Relaxed crystal structures

GeO2 (P21/c), relaxed in HSE06:
{"group": "P2_1/c", "cell": {"a": 14.666, "b": 4.323, "c": 5.309, "beta": 102.06}, "sites": [["Ge", "4e", 0.0843, -0.0028, 0.9044], ["Ge", "4e", 0.2514, 0.9977, 0.6981], ["Ge", "4e", 0.417, 0.0008, 0.1102], ["O", "4e", 0.0295, 0.7915, 0.1447], ["O", "4e", 0.1389, 0.2118, 0.6659], ["O", "4e", 0.1957, 0.7724, 0.9395], ["O", "4e", 0.3075, 0.2323, 0.0017], ["O", "4e", 0.3609, 0.7688, 0.8061], ["O", "4e", 0.4736, 0.2306, 0.871]]}

GeO2 (P21/c), relaxed in HSE06:
{"group": "P2_1/c", "cell": {"a": 26.67, "b": 4.323, "c": 5.308, "beta": 99.96}, "sites": [["Ge", "2a", 0, 0, 0], ["Ge", "4e", 0.0919, 0.9975, 0.7896], ["Ge", "4e", 0.1832, 0.9976, 0.566], ["Ge", "4e", 0.2736, 0.0007, 0.9612], ["Ge", "4e", 0.3642, -0.0003, 0.7236], ["Ge", "4e", 0.4547, 0.0001, 0.1189], ["O", "4e", 0.0293, 0.2049, 0.7502], ["O", "4e", 0.0623, 0.7927, 0.0371], ["O", "4e", 0.1216, 0.2113, 0.5448], ["O", "4e", 0.1528, 0.7728, 0.8133], ["O", "4e", 0.2138, 0.2324, 0.8637], ["O", "4e", 0.2429, 0.7688, 0.6629], ["O", "4e", 0.3045, 0.2309, 0.7163], ["O", "4e", 0.3333, 0.7694, 0.9686], ["O", "4e", 0.3951, 0.231, 0.0223], ["O", "4e", 0.4239, 0.7691, 0.8202], ["O", "4e", 0.4856, 0.2309, 0.8739]]}

GeO2 (P21/c), relaxed in HSE06:
{"group": "P2_1/c", "cell": {"a": 28.686, "b": 4.328, "c": 5.305, "beta": 91.73}, "sites": [["Ge", "4e", 0.042, 0.0004, 0.8606], ["Ge", "4e", 0.1262, 0.9973, 0.5835], ["Ge", "4e", 0.2098, 0.9975, 0.2939], ["Ge", "4e", 0.2926, 0.0006, 0.6243], ["Ge", "4e", 0.3756, -0.0003, 0.3212], ["Ge", "4e", 0.4585, 0.0001, 0.6516], ["O", "4e", 0.0155, 0.7971, 0.1335], ["O", "4e", 0.0688, 0.2036, 0.5885], ["O", "4e", 0.0992, 0.7939, 0.8531], ["O", "4e", 0.1534, 0.2107, 0.3169], ["O", "4e", 0.182, 0.7731, 0.5634], ["O", "4e", 0.2379, 0.2324, 0.5696], ["O", "4e", 0.2646, 0.7689, 0.348], ["O", "4e", 0.3209, 0.2308, 0.357], ["O", "4e", 0.3473, 0.7695, 0.5886], ["O", "4e", 0.4039, 0.2309, 0.5978], ["O", "4e", 0.4303, 0.7692, 0.3751], ["O", "4e", 0.4868, 0.2308, 0.3843]]}
